Relaxed crystal structures

MnReCl6 (R3), relaxed in r2SCAN+U:
{"group": "R3", "cell": {"a": 6.3, "c": 18.039}, "sites": [["Re", "3a", 0, 0, 0], ["Mn", "3a", 0, 0, 0.3327], ["Cl", "9b", 0.2999, 0.3129, 0.076], ["Cl", "9b", 0.0097, 0.3114, -0.0761]]}

MnReCl6 (P-31m), relaxed in r2SCAN+U:
{"group": "P-31m", "cell": {"a": 6.398, "c": 6.181}, "sites": [["Re", "1a", 0, 0, 0], ["Mn", "1b", 0, 0, 0.5], ["Cl", "6k", 0.2972, 0, 0.2292]]}

MnICl (Pmm2), relaxed in r2SCAN+U:
{"group": "Pmm2", "cell": {"a": 4.297, "b": 4.043, "c": 5.943}, "sites": [["Mn", "1a", 0, 0, 0], ["I", "1c", 0.5, 0, 0.2822], ["Cl", "1b", 0, 0.5, 0.7823]]}

TlMnCl3 (P4/mbm), relaxed in r2SCAN+U:
{"group": "P4/mbm", "cell": {"a": 7.031, "c": 5.112}, "sites": [["Tl", "2c", 0, 0.5, 0.5], ["Mn", "2a", 0, 0, 0], ["Cl", "2b", 0, 0, 0.5], ["Cl", "4g", 0.2091, 0.7091, 0]]}
